Relaxed surfaces of VZr6Br11 (P-1)

Miller indices refer to the conventional cell with roughly a = 8.7 Å, b = 17.2 Å, c = 8.6 Å, alpha = 107.4°, beta = 107.4°, gamma = 107.4°. A slab's termination, or an adsorbate's site, needn't be the most stable one. Unless it was free, the lattice is the bulk crystal's, which may come from another functional.

A (010) slab (22 Br, 2 V and 12 Zr atoms), relaxed in r2SCAN+rVV10:
36
Lattice="8.6997 0 0 -2.69 8.2807 0 0 0 28.2914" pbc="T T F"
Br 6.47 2.482 7.493
Br 1.232 0.839 8.089
Zr 7.36 0.199 8.623
Br 2.136 7.477 8.593
Br 5.535 5.87 9.195
Br 0.353 4.229 9.813
Zr 6.594 3.154 10.121
Br 3.86 2.572 10.393
Zr 0.963 1.725 10.657
V 7.333 0.955 10.937
Zr 5.007 0.178 11.071
Br -0.578 7.619 11.556
Zr 5.429 7.035 11.654
Br 2.921 5.984 12.178
Br 6.381 4.319 12.658
Zr 7.409 1.857 13.223
Br 1.249 2.657 13.234
Br 4.718 1.023 13.846
Br 5.493 7.675 14.445
Br 0.263 6.041 15.057
Zr 2.803 6.841 15.069
Br 3.83 4.379 15.633
Br 7.291 2.714 16.114
Zr 4.783 1.663 16.637
Br 2.09 1.079 16.735
Zr 7.895 0.24 17.221
V 2.878 7.743 17.354
Zr 0.549 6.973 17.634
Br 6.352 6.126 17.899
Zr 3.618 5.544 18.171
Br 1.158 4.469 18.479
Br 4.676 2.828 19.096
Zr 5.541 0.218 19.668
Br 8.076 1.221 19.699
Br 0.28 7.859 20.203
Br 3.742 6.216 20.798

A (1-10) slab (44 Br, 4 V and 24 Zr atoms), relaxed in r2SCAN+rVV10:
72
Lattice="8.7067 0 0 -0.9014 15.0414 0 0 0 33.1099" pbc="T T F"
Br 0.431 1.543 7.53
Br 3.886 3.27 7.795
Br 7.457 4.954 8.16
Zr 1.313 4.016 8.261
Br 2.152 6.631 8.403
Br 3.063 0.195 10.041
Zr 0.612 1.309 10.23
Br 6.566 1.848 10.382
Zr 3.661 2.808 10.453
V 1.338 3.591 10.661
Zr 7.7 4.298 10.766
Br 4.83 5.289 11.018
Zr 2.171 5.884 10.969
Br -0.413 7.062 11.319
Br 3.002 8.715 11.604
Br 6.585 10.441 11.948
Zr 0.449 9.689 12.127
Br 1.368 12.184 12.259
Br 0.439 0.542 12.839
Zr 1.313 3.054 13.061
Br 3.945 2.292 13.218
Br 7.478 4.056 13.534
Br 2.206 5.716 13.846
Zr -0.378 6.878 14.21
Br 5.669 7.472 14.168
Zr 2.8 8.475 14.377
V 0.461 9.171 14.497
Zr 6.845 9.975 14.661
Br 3.94 10.891 14.797
Zr 1.193 11.489 14.902
Br 7.439 12.574 15.105
Br 2.215 14.286 15.452
Br 6.598 0.962 15.77
Br 1.411 2.668 16.062
Zr 4.054 1.759 16.178
Br 4.83 4.373 16.342
Br -0.355 6.13 16.768
Zr 0.421 8.744 16.932
Br 3.063 7.835 17.048
Br 6.583 9.541 17.34
Br 1.358 11.259 17.657
Br 4.841 12.971 18.005
Zr 2.38 14.055 18.208
Br -0.367 14.653 18.313
Zr 6.336 0.528 18.449
V 4.013 1.332 18.613
Zr 1.674 2.028 18.733
Br 7.512 3.031 18.941
Zr 4.852 3.625 18.9
Br 2.268 4.787 19.263
Br 5.703 6.447 19.576
Br 0.53 8.211 19.892
Zr 3.162 7.449 20.049
Br 4.035 9.961 20.271
Br 2.205 13.361 20.851
Zr 4.026 0.814 20.983
Br 6.596 0.062 21.162
Br 1.473 1.788 21.506
Br 4.887 3.441 21.791
Zr 2.304 4.619 22.141
Br 8.351 5.215 22.092
Zr 5.481 6.205 22.344
V 3.136 6.912 22.449
Zr 0.814 7.695 22.657
Br 6.615 8.655 22.728
Zr 3.862 9.194 22.88
Br 1.411 10.308 23.069
Br 2.322 3.872 24.707
Zr 3.161 6.487 24.849
Br 5.724 5.549 24.95
Br 0.589 7.233 25.315
Br 4.044 8.96 25.58
